Relaxed structures: amorphous SiO2/HfO2 with an oxide layer of 75% Sr and 25% Be

Each slab has the added oxide between SiO2 below and HfO2 above. Learned potentials melted, quenched and relaxed it. DFT then relaxed only its middle, for up to 12 steps.

A slab (Be2Hf24O104Si24Sr6), relaxed in r2SCAN:
160
Lattice="10.5 0 0 0 10.5 0 0 0 29" pbc="T T F"
O 5.676 0.878 5.262
O 5.989 3.707 5.395
O 4.788 8.552 5.478
O 7.83 5.786 5.67
O 5.156 6.067 6.025
Si 5.959 2.256 6.145
O -0.001 6.681 6.117
Si 5.198 10.013 6.082
Si 6.423 5.077 6.171
O 2.629 6.923 6.157
Si 4.192 7.309 6.384
O 2.158 2.069 6.539
O 1.403 4.589 6.534
Si 8.938 6.659 6.525
O 8.448 8.192 6.518
O 8.978 0.225 6.753
O 7.445 2.252 6.768
O 3.774 10.405 6.751
Si 1.363 6.176 6.857
O 10.113 2.678 7.06
O 6.44 9.789 7.103
O 4.737 2.256 7.245
Si 1.163 3.161 7.221
Si 3.377 1.341 7.335
Si 8.029 9.513 7.311
Si 8.837 1.728 7.365
O 6.666 4.734 7.765
O 8.926 6.031 8.035
O 4.245 7.67 7.982
O 1.363 6.406 8.485
O 6.693 7.176 8.606
Si 7.486 5.762 8.719
O 2.813 1.052 8.832
O 1.645 3.34 8.776
O 8.263 9.516 8.921
O 8.643 1.626 8.973
Si 5.213 7.354 9.223
Si 2.53 2.382 9.756
Si 8.713 0.255 9.883
O 4.747 5.947 9.925
Si 1.185 6.393 10.088
O 5.216 8.641 10.15
O 3.801 3.348 10.209
O 7.676 5.251 10.227
O 10.28 0.085 10.277
O 10.275 5.716 10.446
O 1.491 7.886 10.655
Si 3.794 4.928 10.765
O 2.287 5.409 10.757
O 1.764 1.81 11.052
O 7.786 0.422 11.208
O 4.69 0.592 11.315
Si 8.946 5.365 11.302
Si 0.642 0.704 11.49
Si 4.898 9.524 11.455
Sr 6.115 2.57 11.679
O 8.914 3.774 11.798
Si 1.978 8.446 12.127
O 4.422 4.814 12.24
O 3.594 8.826 12.163
O 1.366 10.008 12.294
O 10.151 1.522 12.453
O 8.758 6.391 12.468
O 6.178 9.264 12.478
Si 7.367 10.43 12.798
Si 9.772 3.024 12.961
O 0.53 3.972 13.335
O 1.615 7.496 13.295
O 6.699 1.179 13.512
Sr 3.43 0.718 13.558
O 8.488 9.659 13.621
Sr 7.315 7.53 13.838
O 4.856 2.945 13.877
Si 4.259 4.455 13.87
O 8.984 2.725 14.309
O 2.718 4.483 14.344
O 1.636 1.876 14.528
O 5.207 5.598 14.547
Si 1.459 3.451 14.644
Sr 0.204 6.412 14.759
O 8.25 5.353 15.036
Be 8.365 3.813 15.142
Sr 10.021 0.404 15.214
O 4.526 0.39 15.611
Hf 5.468 2.052 15.811
O 0.303 8.596 15.858
O 7.206 3.34 16.044
O 0.682 3.885 15.99
Hf 6.529 5.439 16.051
O 4.32 3.502 16.39
O 6.937 7.355 16.485
Sr 3.915 8.99 17.262
Be 3.246 3.594 17.45
O 1.891 10.328 17.632
O 9.379 2.147 17.708
O 9.161 9.996 17.702
O 6.019 1.877 17.816
O 2.334 4.83 17.775
Hf 0.499 8.838 17.762
O 9.237 4.645 17.91
O 6.247 4.804 17.881
O 6.082 9.648 17.914
O 2.486 2.435 18.139
Hf 0.58 3.529 18.094
Hf 7.71 8.525 18.08
Hf 7.654 3.21 18.204
O 9.559 7.465 18.31
O 1.858 7.573 18.402
O 4.346 7.041 18.845
Hf 6.023 0.534 19.33
Hf 2.167 0.833 19.311
Hf 2.576 6 19.319
Hf 9.374 0.789 19.36
Hf 9.162 5.903 19.438
O 7.365 7.099 19.442
Hf 5.739 5.85 19.481
O 0.488 2.079 19.612
O 7.66 1.867 19.703
O 4.056 10.487 19.675
O 0.588 4.955 19.755
O 0.517 9.965 19.827
O 7.617 4.556 19.928
O 7.691 9.831 19.875
O 4.12 4.674 19.95
O 2.345 0.627 21.533
O 5.844 0.631 21.534
O 9.337 0.632 21.534
O 2.346 5.877 21.532
O 5.843 5.88 21.532
O 9.337 5.881 21.533
O 2.349 3.351 21.724
O 5.849 3.354 21.73
O 9.349 3.356 21.73
O 2.35 8.602 21.726
O 5.85 8.604 21.73
O 9.348 8.606 21.73
Hf 0.599 4.468 22.016
Hf 4.099 4.469 22.017
Hf 7.598 4.471 22.019
Hf 0.6 9.718 22.017
Hf 4.1 9.718 22.018
Hf 7.598 9.721 22.021
Hf 2.349 1.882 23.117
Hf 5.849 1.883 23.119
Hf 9.348 1.885 23.119
Hf 2.35 7.131 23.115
Hf 5.849 7.131 23.118
Hf 9.348 7.134 23.118
O 0.596 0.589 23.486
O 4.1 0.589 23.489
O 7.594 0.592 23.494
O 0.602 3.03 23.543
O 4.097 3.03 23.544
O 7.6 3.033 23.545
O 0.596 5.839 23.485
O 4.099 5.838 23.488
O 7.594 5.841 23.491
O 0.602 8.279 23.542
O 4.098 8.28 23.544
O 7.6 8.283 23.546

A slab (Be2Hf24O104Si24Sr6), relaxed in r2SCAN:
160
Lattice="10.5 0 0 0 10.5 0 0 0 28" pbc="T T F"
O 1.223 1.496 5.036
O 0.797 4.043 5.029
O 8.543 4.627 5.005
O 10.306 6.548 5.027
O 3.434 2.932 5.32
O 5.775 4.204 5.266
O 0.224 9.252 5.365
Si 10.056 5 5.51
Si 1.808 2.898 5.645
Si 1.114 0.074 5.817
Si 7.151 4.893 5.829
O 6.842 6.506 5.861
O 2.092 7.518 5.857
Si 0.482 7.724 5.909
O 2.669 10.062 5.871
Si 4.738 3.371 6.223
O 4.549 8.046 6.167
Si 3.081 8.616 6.505
Si 5.918 7.465 6.798
O 5.706 2.26 6.993
O 10.038 4.964 7.141
O 0.391 0.531 7.186
O 1.788 3.089 7.283
O 7.397 4.171 7.276
O 6.677 8.809 7.28
O 8.363 1.619 7.371
O 4.088 4.281 7.419
O 0.072 7.45 7.485
Si 7.131 2.637 7.76
Si 9.507 0.617 7.993
O 1.87 5.605 8.145
O 5.611 6.534 8.09
O 2.691 8.867 8.07
O 8.942 9.605 8.098
Si 2.647 4.184 8.155
Si 0.286 5.98 8.165
Si 7.537 9.067 8.626
O 6.867 2.532 9.334
O 7.778 7.583 9.27
O 9.869 1.027 9.541
O 10.027 5.8 9.549
Si 6.523 6.509 9.526
Si 2.352 9.274 9.559
O 2.736 3.853 9.738
O 6.939 10.002 9.743
O 2.128 0.389 9.793
O 7.441 5.174 9.787
O 4.57 1.518 9.971
O 1.407 8.213 10.247
O 9.227 3.341 10.413
Si 8.904 4.897 10.351
O 3.821 9.352 10.367
Si 3.554 0.482 10.648
Si 5.919 2.196 10.61
Si 10.026 1.994 10.82
O 5.765 6.857 10.872
Sr 9.679 8.058 10.955
O 1.021 2.494 11.21
Si 2.045 3.732 11.198
Be 7.099 10.346 11.215
O 5.552 3.576 11.383
Sr 3.341 7.137 11.508
O 1.271 5.121 11.63
O 6.591 1.204 11.692
O 9.191 5.547 11.805
O 8.107 9.593 12.136
O 3.419 0.761 12.211
O 9.527 1.309 12.209
O 3.131 3.553 12.343
Si 4.678 3.945 12.723
Si 0.066 5.46 12.718
O 5.044 8.686 12.818
O 4.723 5.558 12.942
O 0.047 9.503 12.93
O 0.289 7.012 13.117
Si 9.18 10.408 13.051
Hf 6.079 7.036 13.202
O 2.404 8.419 13.394
Hf 3.709 10 13.699
Si 0.861 8.385 13.84
O 7.856 6.439 13.873
O 10.427 4.492 13.956
O 5.098 3.242 14.056
Sr 6.817 1.734 14.515
O 8.834 0.278 14.554
Sr 0.677 2.159 14.829
O 2.288 0.214 14.947
O 5.15 10.469 14.977
O 5.432 7.228 15.053
Hf 8.789 5.367 15.326
O 8.039 3.631 15.388
O 0.531 8.515 15.393
Sr 5.139 4.792 15.992
Hf 5.456 8.863 16.137
O 2.57 2.913 16.396
O 3.437 8.661 16.454
O 7.378 8.655 16.511
O 0.067 0.498 16.622
O 0.004 5.854 16.58
Hf 1.728 9.701 16.597
O 7.425 5.86 16.689
O 3.155 5.807 16.76
O 7.162 0.948 16.888
Hf 8.675 10.175 16.969
O 10.286 3.275 17.179
Hf 1.563 4.501 17.245
O 5.32 2.792 17.463
Be 5.935 1.352 17.677
O 5.306 8.15 18.045
Sr 7.704 3.601 18.081
Hf 3.41 7.226 18.104
O 1.602 8.309 18.12
Hf 3.548 2.108 18.217
Hf 7.11 7.117 18.202
O 9.099 8.507 18.179
O 2.079 0.589 18.3
Hf 0.325 1.758 18.273
Hf 10.447 7.074 18.262
O 4.988 0.585 18.578
O 9.077 0.756 18.683
O 5.579 5.757 18.688
O 1.89 3.205 18.84
O 8.833 5.847 18.795
O 1.731 5.876 18.769
O 0.121 1.825 20.34
O 3.627 1.822 20.335
O 7.132 1.822 20.335
O 0.13 7.077 20.349
O 3.636 7.077 20.34
O 7.131 7.075 20.344
O 3.631 4.548 20.526
O 7.13 4.547 20.535
O 0.128 4.551 20.538
O 0.126 9.797 20.541
O 3.627 9.796 20.534
O 7.13 9.794 20.536
Hf 1.877 0.414 20.823
Hf 5.379 0.41 20.817
Hf 8.877 0.414 20.824
Hf 1.881 5.667 20.824
Hf 5.381 5.666 20.823
Hf 8.878 5.667 20.83
Hf 0.127 3.079 21.924
Hf 3.629 3.079 21.916
Hf 7.128 3.074 21.921
Hf 0.128 8.33 21.934
Hf 3.63 8.328 21.927
Hf 7.128 8.327 21.93
O 1.877 1.787 22.291
O 5.38 1.783 22.286
O 8.874 1.784 22.297
O 1.882 4.227 22.346
O 5.376 4.225 22.347
O 1.887 7.035 22.299
O 5.38 7.032 22.3
O 8.878 7.034 22.306
O 8.876 4.226 22.354
O 1.878 9.478 22.354
O 5.378 9.476 22.35
O 8.876 9.478 22.358

A slab (Be2Hf24O104Si24Sr6), relaxed in r2SCAN:
160
Lattice="10.5 0 0 0 10.5 0 0 0 29" pbc="T T F"
O 4.267 8.167 5.419
O 4.216 2.88 5.548
O 5.078 5.465 5.473
O 3.462 0.288 5.662
O 1.594 2.156 5.941
O 9.48 2.924 5.859
O 6.843 3.628 5.912
Si 5.203 6.975 6.098
O 1.657 8.867 6.058
Si 3.172 1.799 6.218
Si 5.261 3.991 6.173
O 6.788 7.422 6.201
Si 3.259 9.254 6.169
O 10.28 0.239 6.295
O 8.656 5.58 6.382
O 9.494 8.159 6.43
Si 0.085 1.847 6.491
Si 8.335 3.964 6.486
Si 0.212 9.227 6.782
Si 8.275 7.118 6.862
O 4.516 6.729 7.538
O 3.715 9.208 7.74
O 3.427 1.845 7.829
O 4.916 3.97 7.785
O 0.013 2.103 8.092
O 8.313 3.641 8.067
O 0.502 9.185 8.4
O 8.092 7.309 8.483
Si 3.869 7.798 8.538
Si 4.4 2.756 8.758
Si 9.313 2.744 8.96
O 2.362 7.375 8.966
O 5.733 1.923 9.153
Si 1.084 8.165 9.539
O 8.249 1.887 9.832
O 10.361 7.146 9.815
O 4.782 8.051 9.831
Si 8.821 7.66 9.896
O 3.532 2.961 10.105
O 10.134 3.636 10.062
O 8.736 9.222 10.312
Si 6.727 1.694 10.389
O 2.953 0.324 10.765
O 5.786 5.923 10.913
O 1.484 8.79 10.97
O 6.822 0.269 11.145
O 8.25 6.756 11.121
Si 2.956 1.867 11.182
Si 4.755 7.223 11.206
O 1.726 4.77 11.317
Si 0.575 3.627 11.38
O 1.417 2.227 11.536
O 6.197 2.826 11.488
O 3.341 6.61 11.617
Si 8.288 10.124 11.644
Si 2.531 9.666 11.858
Si 6.95 6.338 11.975
O 9.182 0.801 12.241
O 3.976 8.9 12.158
Si 2.84 5.294 12.379
O 5.875 7.628 12.45
O 3.894 1.934 12.504
O 4.189 4.434 12.63
Si 5.05 3.054 12.715
O 10.256 3.823 12.724
O 8.127 8.981 12.779
Sr 8.131 2.964 13.067
O 7.442 5.484 13.209
O 1.928 10.039 13.276
Si 4.893 8.638 13.547
Sr 9.988 6.09 13.583
O 2.103 5.559 13.796
Sr 0.377 1.247 13.968
O 5.892 3.023 14.042
O 5.619 9.924 14.072
Si 8.418 8.877 14.4
O 4.192 7.636 14.559
O 9.901 8.305 14.56
O 7.176 7.97 14.99
O 8.068 10.249 15.19
Sr 1.774 8.451 15.331
O 8.787 2.854 15.366
Sr 5.99 5.857 15.367
Be 6.49 9.451 15.359
O 1.088 3.113 15.648
Hf 2.052 4.736 15.725
Sr 6.651 1.661 15.831
O 0.475 6.056 15.946
O 4.035 4.14 16.056
O 0.217 0.705 16.514
O 5.756 10 16.605
Hf 9.966 2.648 16.887
O 7.729 5.549 17.219
O 0.356 8.326 17.423
Hf 9.676 6.559 17.509
O 2.932 8.618 17.482
O 8.483 1.316 17.676
O 8.379 8.355 17.661
O 3.529 1.371 17.817
O 2.356 4.776 17.766
Hf 9.684 10.01 17.758
Hf 4.124 3.495 17.948
O 9.996 4.538 17.946
Hf 4.433 9.849 17.998
O 6.045 2.773 18.171
O 5.338 7.86 18.545
O 5.154 5.199 18.689
O 0.576 2.561 18.825
Be 4.476 6.623 18.92
Hf 7.16 4.835 18.972
Hf 1.722 8.274 19.063
O 0.651 10.166 19.139
Hf 1.999 1.236 19.211
Hf 7.223 1.405 19.222
O 0.464 6.531 19.167
Hf 7.114 8.48 19.199
Hf 1.119 4.558 19.259
O 5.933 10.317 19.296
O 8.025 6.59 19.643
O 8.428 10.129 19.634
O 2.969 3.153 19.684
O 8.147 3.188 19.715
O 3.143 6.781 19.662
O 3.109 9.993 19.712
O 1.829 1.371 21.315
O 7.079 1.368 21.316
O 1.829 4.869 21.317
O 7.076 4.87 21.317
O 1.829 8.37 21.314
O 7.079 8.366 21.315
O 4.356 1.37 21.516
O 9.609 1.367 21.515
O 4.356 4.873 21.515
O 9.607 4.865 21.516
O 4.357 8.371 21.514
O 9.607 8.368 21.513
Hf 3.246 3.121 21.8
Hf 8.496 3.116 21.801
Hf 3.245 6.622 21.8
Hf 8.496 6.617 21.8
Hf 3.246 10.119 21.8
Hf 8.497 10.118 21.8
Hf 0.585 1.366 22.903
Hf 5.831 1.369 22.902
Hf 0.582 4.865 22.903
Hf 5.831 4.87 22.904
Hf 0.582 8.366 22.901
Hf 5.834 8.368 22.902
O 1.88 3.117 23.273
O 4.686 3.122 23.328
O 7.127 3.118 23.272
O 9.939 3.115 23.328
O 1.88 6.62 23.274
O 4.689 6.622 23.327
O 7.13 6.621 23.274
O 9.939 6.616 23.325
O 1.88 10.118 23.273
O 4.688 10.119 23.327
O 7.129 10.121 23.272
O 9.939 10.116 23.327

A slab (Be2Hf24O104Si24Sr6), relaxed in r2SCAN:
160
Lattice="10.5 0 0 0 10.5 0 0 0 29" pbc="T T F"
O 6.141 0.869 5.405
O 4.824 8.987 5.526
O 6.362 3.542 5.631
O 5.346 5.989 5.583
O 8.602 1.873 5.692
O 3.577 0.885 6.025
Si 7.016 2.098 6.032
Si 4.957 0.007 6.133
O 0.947 1.643 6.166
O 10.083 3.88 6.154
O 9.335 6.486 6.216
Si 5.143 7.518 6.193
O 1.465 5.712 6.259
Si 9.977 2.309 6.5
Si 5.979 4.816 6.561
Si 10.425 5.354 6.711
O 6.708 7.78 6.673
Si 2.174 0.802 6.846
O 1.809 9.721 6.817
Si 7.979 6.825 7.091
O 3.753 7.246 7.056
O 7.331 5.355 7.28
Si 2.366 6.455 7.41
O 6.782 2.084 7.644
O 5.356 10.391 7.73
O 5.014 4.557 7.842
O 9.706 1.882 8.047
O 1.222 7.476 7.955
Si 1.21 9.049 8.165
O 10.347 5.186 8.326
O 2.41 1.189 8.442
O 8.545 7.534 8.411
O 10.334 9.829 8.44
Si 6.513 0.741 8.501
O 2.702 5.34 8.537
O 7.905 10.429 8.52
Si 9.359 0.531 8.881
Si 4.13 4.897 9.158
O 2.059 9.24 9.534
O 3.782 3.337 9.729
Si 2.871 1.97 9.81
Si 10.322 5.199 9.97
Si 8.215 7.399 10.004
O 6.177 0.971 10.059
O 9.814 3.691 10.276
O 4.518 5.931 10.283
O 6.642 7.271 10.287
O 4.472 8.69 10.329
O 9.679 1.026 10.382
O 9.064 6.135 10.492
O 3.55 0.718 10.625
O 1.528 2.352 10.617
Si 3.152 9.611 10.668
O 1.068 5.7 10.842
Si 10.436 2.377 10.914
Si 5.149 7.322 10.896
O 8.726 8.624 10.974
Si 6.714 1.298 11.537
O 7.073 2.88 11.668
O 7.823 0.289 12.143
Sr 0.564 7.84 12.139
O 2.54 9.297 12.106
O 4.795 7.165 12.447
Si 8.185 9.207 12.448
O 10.215 2.411 12.488
Sr 2.888 5.292 12.57
O 4.718 3.995 12.694
O 5.598 1.389 12.772
Si 5.968 3.11 12.911
O 6.856 8.569 13.037
Be 5.482 8.084 13.479
O 9.368 9.023 13.509
Sr 3.486 0.327 13.79
Si 0.247 2.739 13.964
O 1.858 2.576 14.072
O 1.205 6.525 14.081
O 6.784 3.307 14.287
O 10.449 4.268 14.409
O 4.843 8.726 14.735
Sr 7.517 1.001 14.811
O 9.897 1.683 14.866
Si 0.854 5.406 15.174
O 4.448 2.337 15.322
O 5.35 5.938 15.467
O 2.034 0.563 15.737
O 2.239 4.748 15.813
Sr 8.971 7.888 15.838
Hf 5.668 4.032 15.9
Hf 2.681 2.653 16.034
Hf 0.243 0.733 16.431
O 10.492 5.922 16.449
Hf 4.978 7.636 16.375
O 8.856 10.299 16.517
O 6.511 1.102 17.063
O 0.658 2.572 17.087
O 7.062 3.99 17.113
O 6.824 7.815 17.226
Be 2.949 5.256 17.308
O 4.082 4.106 17.423
O 3.36 6.803 17.466
O 4.319 9.206 17.685
O 3.261 1.716 17.796
O 10.477 8.056 17.843
Hf 4.948 0.597 18.097
Hf 8.082 0.467 18.338
O 10.362 0.559 18.461
O 1.929 4.737 18.547
Hf 0.287 6.04 18.461
O 9.71 4.466 18.876
Hf 0.007 2.671 19.043
Hf 3.343 8.092 19.133
O 6.368 10.083 19.125
Hf 3.361 3.151 19.188
Hf 7.075 8.123 19.238
Sr 7.376 4.413 19.327
O 2.171 9.679 19.27
Hf 0.264 9.177 19.4
O 8.684 9.428 19.436
O 5.019 2.008 19.649
O 8.61 2.007 19.578
O 8.576 6.805 19.677
O 1.547 7.165 19.73
O 5.227 7.256 19.712
O 1.745 2.143 19.817
O 3.441 3.135 21.372
O 6.949 3.132 21.371
O 10.448 3.133 21.374
O 3.442 8.385 21.369
O 6.949 8.383 21.367
O 10.447 8.382 21.369
O 3.449 0.61 21.563
O 6.951 0.608 21.565
O 10.451 0.606 21.564
O 3.449 5.859 21.564
O 6.951 5.857 21.559
O 10.452 5.855 21.565
Hf 1.699 1.727 21.857
Hf 5.201 1.725 21.855
Hf 8.701 1.724 21.857
Hf 1.699 6.976 21.855
Hf 5.202 6.974 21.85
Hf 8.702 6.974 21.852
Hf 3.449 4.392 22.956
Hf 6.952 4.391 22.952
Hf 10.451 4.389 22.958
Hf 3.449 9.641 22.953
Hf 6.951 9.637 22.952
Hf 10.45 9.638 22.954
O 1.699 3.099 23.329
O 5.199 3.1 23.323
O 8.701 3.097 23.327
O 1.697 8.349 23.325
O 5.2 8.348 23.318
O 8.699 8.346 23.322
O 1.701 0.291 23.383
O 5.2 0.289 23.382
O 8.701 0.287 23.384
O 1.702 5.542 23.385
O 5.203 5.54 23.379
O 8.699 5.54 23.381

A slab (Be2Hf24O104Si24Sr6), relaxed in r2SCAN:
160
Lattice="10.5 0 0 0 10.5 0 0 0 29" pbc="T T F"
O 1.266 4.502 5.332
O 0.423 7.21 5.441
O 9.204 5.132 5.51
O 2.024 1.841 5.658
O 6.231 4.824 5.697
O 1.295 9.807 5.726
O 7.524 7.031 5.766
O 6.347 9.361 5.847
Si 0.225 5.643 5.897
O 9.134 9.117 5.881
O 3.734 3.728 6.042
Si 7.704 5.474 6.104
Si 2.143 3.384 6.162
Si 0.193 8.676 6.166
O 3.873 10.435 6.25
Si 7.675 8.526 6.328
Si 2.305 0.413 6.391
Si 4.957 4.532 6.726
Si 5.14 9.681 6.923
O 4.251 5.845 7.364
O 0.579 5.734 7.491
O 1.551 3.405 7.703
O 7.866 5.01 7.653
O 4.654 8.32 7.662
O 0.396 8.59 7.758
O 5.615 3.677 7.943
O 2.048 0.667 7.975
O 7.579 8.41 7.953
O 5.914 10.472 8.124
O 7.849 2.363 8.392
Si 7.139 3.821 8.472
Si 4.088 7.032 8.452
Si 1.022 4.642 8.615
O 2.556 7.418 8.802
Si 7.001 9.549 8.948
Si 1.189 8.236 9.106
O 8.362 10.373 9.135
O 10.314 1.404 9.29
Si 1.266 0.693 9.386
Si 8.677 1.411 9.472
O 2.406 4.976 9.457
O 4.974 6.747 9.746
O 10.469 4.287 9.798
O 1.28 9.639 9.912
O 7.06 4.363 10.02
O 0.286 7.272 10.058
O 6.43 9.125 10.386
O 2.134 1.499 10.466
O 4.067 3.208 10.69
O 4.478 0.391 10.787
O 8.086 1.626 10.932
Si 3.025 4.457 10.865
O 8.395 6.462 10.881
Si 3.571 1.701 11.178
Si 7.343 5.294 11.291
Si 9.89 6.878 11.321
Si 0.245 4.041 11.434
Si 4.784 6.791 11.352
Si 5.372 9.719 11.482
O 3.582 5.76 11.677
O 1.815 3.895 11.76
O 4.545 8.318 11.881
O 9.936 2.853 12.031
O 6.11 6.102 11.964
O 10.429 5.546 12.107
Be 8.397 2.503 12.164
O 7.809 4.231 12.481
O 9.927 7.972 12.539
O 3.513 1.766 12.77
O 6.105 10.274 12.785
Sr 8.929 10.31 12.999
O 7.751 1.836 13.464
Be 6.411 1.109 13.586
Si 8.218 4.393 14.104
O 8.332 6.005 14.282
Hf 10.103 6.874 14.279
O 10.487 1.156 14.446
O 9.701 3.841 14.463
Hf 3.654 1.998 14.695
O 1.351 6.223 14.719
O 5.533 1.332 14.828
Si 0.228 2.648 14.976
O 1.773 3.229 14.959
O 7.546 9.627 15.089
O 7.105 3.964 15.176
O 3.024 0.323 15.338
Sr 5.008 9.408 15.318
O 4.219 6.439 15.537
O 4.276 3.844 15.552
Hf 2.676 5.143 15.693
O 9.785 8.147 15.69
Hf 5.782 5.257 16.014
Sr 7.732 1.529 16.162
Sr 0.9 10.138 16.208
O 10.314 2.531 16.567
Hf 8.008 8.694 16.698
O 6.701 6.987 16.883
O 6.362 9.97 17.461
O 9.211 10.176 17.502
O 2.333 5.23 17.601
O 5.774 4.771 17.884
O 9.565 5.327 17.877
O 2.41 10.245 18.089
Hf 9.924 3.413 18.265
O 8.225 2.602 18.425
Hf 6.183 6.454 18.913
O 3.696 2.759 19.029
O 7.891 8.107 19.009
O 4.985 8.015 19.137
O 0.068 8.149 19.064
O 1.151 2.824 19.174
Hf 2.483 1.134 19.368
Hf 2.614 4.385 19.382
Hf 9.552 6.487 19.424
Hf 5.993 9.694 19.376
Hf 9.479 9.806 19.432
Sr 6.113 2.898 19.536
Sr 2.523 8.006 19.458
O 7.689 0.185 20.017
O 0.636 0.302 20.023
O 4.39 0.314 19.977
O 0.826 5.604 19.997
O 4.224 5.554 19.952
O 7.704 5.645 19.984
O 2.507 4.15 21.624
O 6.01 4.141 21.627
O 9.507 4.145 21.624
O 2.502 9.396 21.624
O 6.008 9.392 21.629
O 9.498 9.395 21.627
O 2.507 1.42 21.825
O 6.008 1.417 21.832
O 9.505 1.421 21.828
O 2.505 6.672 21.809
O 6.004 6.666 21.817
O 9.502 6.67 21.814
Hf 0.754 0.306 22.113
Hf 4.255 0.306 22.119
Hf 7.756 0.303 22.12
Hf 0.754 5.555 22.102
Hf 4.253 5.553 22.107
Hf 7.754 5.551 22.107
Hf 2.507 2.892 23.21
Hf 6.009 2.888 23.214
Hf 9.509 2.891 23.212
Hf 2.503 8.136 23.203
Hf 6.005 8.133 23.207
Hf 9.503 8.134 23.206
O 0.758 1.74 23.641
O 4.256 1.74 23.646
O 7.758 1.738 23.648
O 0.756 4.181 23.575
O 4.254 4.179 23.579
O 7.759 4.178 23.582
O 0.755 6.985 23.629
O 4.252 6.984 23.633
O 7.754 6.982 23.634
O 0.75 9.425 23.578
O 4.25 9.424 23.582
O 7.753 9.422 23.587

A slab (Be2Hf24O104Si24Sr6), relaxed in r2SCAN:
160
Lattice="10.5 0 0 0 10.5 0 0 0 29" pbc="T T F"
O 4.432 2.27 5.328
O 1.666 3.479 5.445
O 6.175 0.134 5.613
O 7.003 2.709 5.746
O 9.395 3.806 5.672
O 8.606 9.774 5.997
Si 5.783 1.675 6.055
Si 3.135 2.977 6.061
O 7.207 5.324 6.288
O 6.801 7.912 6.27
O 0.163 8.031 6.32
Si 0.353 3.848 6.396
Si 7.929 3.869 6.399
Si 7.053 9.508 6.439
O 0.58 0.2 6.553
O 3.737 4.37 6.626
Si 10.016 9.482 6.736
O 2.503 6.864 6.773
O 0.433 5.36 7.013
O 2.725 1.775 7.066
Si 6.63 6.561 7.175
Si 0.928 6.899 7.226
Si 3.577 5.791 7.372
O 0.365 2.667 7.543
O 5.041 6.431 7.463
Si 1.262 1.297 7.556
O 5.627 1.62 7.689
O 8.175 3.65 7.985
O 6.676 9.743 8.012
O 9.646 9.429 8.304
O 7.392 6.573 8.619
Si 6.426 0.661 8.747
O 2.892 5.455 8.803
O 0.65 7.372 8.781
O 1.536 0.612 8.985
O 7.923 1.244 9.01
Si 8.025 2.814 9.389
Si 10.224 8.529 9.498
O 0.557 4.989 9.863
Si 2.054 5.538 10.15
O 5.67 0.611 10.162
Si 7.853 6.679 10.166
O 6.669 3.037 10.314
O 9.362 2.998 10.279
O 8.982 7.878 10.299
Si 1.703 0.023 10.478
O 0.354 9.547 10.624
O 2.897 9.463 10.724
Si 9.906 4.407 10.84
O 8.609 5.377 10.752
O 2.065 6.996 10.81
O 6.639 7.13 11.078
Si 5.936 1.852 11.224
O 2.644 4.58 11.32
O 1.963 1.215 11.538
Si 2.821 8.133 11.669
O 4.469 2.253 11.781
O 4.295 7.731 12.046
O 0.167 4.243 12.28
O 6.934 1.286 12.363
Si 5.79 7.225 12.51
Si 3.154 1.734 12.594
Sr 8.664 9.022 12.629
Si 1.756 4.394 12.655
O 1.856 8.323 12.976
O 2.37 3.046 13.323
O 5.705 5.854 13.291
O 6.494 8.441 13.324
O 9.937 7.115 13.473
O 8.466 3.149 13.59
O 1.755 5.712 13.642
O 3.453 0.72 13.772
Si 7.728 1.782 13.771
Si 0.967 7.25 13.846
O 8.768 0.525 14.05
O 6.551 1.726 14.898
Sr 5.513 9.957 14.884
Sr 9.523 4.648 14.964
O 1.197 7.545 15.422
Be 9.147 10.278 15.362
Sr 1.804 1.432 15.454
Sr 6.095 5.856 15.565
Be 6.225 2.836 15.946
Sr 2.841 5.72 15.873
O 8.063 9.353 15.915
O 0.098 10.187 15.915
O 4.747 3.64 16.014
O 1.089 3.812 16.074
O 4.473 7.785 16.05
O 7.409 3.904 16.246
Hf 0.884 8.813 17.114
O 2.71 9.93 17.299
O 6.121 2.046 17.643
O 6.619 7.094 17.59
O 2.526 2.099 17.724
O 9.573 4.869 17.667
Hf 7.774 8.725 17.724
O 5.903 9.735 17.676
O 9.596 2.301 17.835
O 2.367 7.387 17.752
O 9.687 7.816 17.75
Hf 4.178 8.575 17.804
Hf 4.329 3.261 17.912
Hf 0.79 3.58 18.009
Hf 7.884 3.59 18.151
O 2.905 4.695 18.161
O 5.77 4.535 18.513
O 0.651 10.218 18.824
O 8.004 10.28 19.026
Hf 2.507 0.706 19.181
Hf 6.028 0.727 19.187
Hf 9.637 6.295 19.231
Hf 9.62 0.966 19.34
Hf 2.387 6.245 19.377
Hf 6.319 6.218 19.356
O 4.21 10.128 19.443
O 0.77 4.998 19.481
O 4.381 7.201 19.549
O 7.99 5.042 19.578
O 4.377 2.152 19.703
O 0.886 2.166 19.767
O 7.797 2.2 19.767
O 0.823 7.479 19.845
O 7.901 7.574 19.773
O 2.606 1.037 21.416
O 6.107 1.04 21.415
O 9.614 1.036 21.416
O 2.605 6.286 21.416
O 6.104 6.289 21.415
O 9.614 6.288 21.416
O 2.606 3.565 21.612
O 6.102 3.568 21.608
O 9.603 3.565 21.613
O 2.602 8.815 21.615
O 6.102 8.816 21.612
O 9.6 8.814 21.614
Hf 0.854 2.452 21.899
Hf 4.353 2.453 21.899
Hf 7.852 2.455 21.9
Hf 0.851 7.702 21.902
Hf 4.351 7.704 21.901
Hf 7.85 7.703 21.902
Hf 2.605 5.038 23.001
Hf 6.103 5.039 22.999
Hf 9.606 5.038 23
Hf 2.603 10.289 23.001
Hf 6.103 10.29 23
Hf 9.603 10.288 23.001
O 0.855 1.082 23.373
O 4.353 1.084 23.372
O 7.855 1.083 23.37
O 0.855 3.892 23.423
O 4.355 3.893 23.425
O 7.851 3.893 23.425
O 0.855 6.333 23.376
O 4.353 6.334 23.373
O 7.854 6.332 23.371
O 0.85 9.142 23.426
O 4.353 9.144 23.426
O 7.849 9.142 23.428
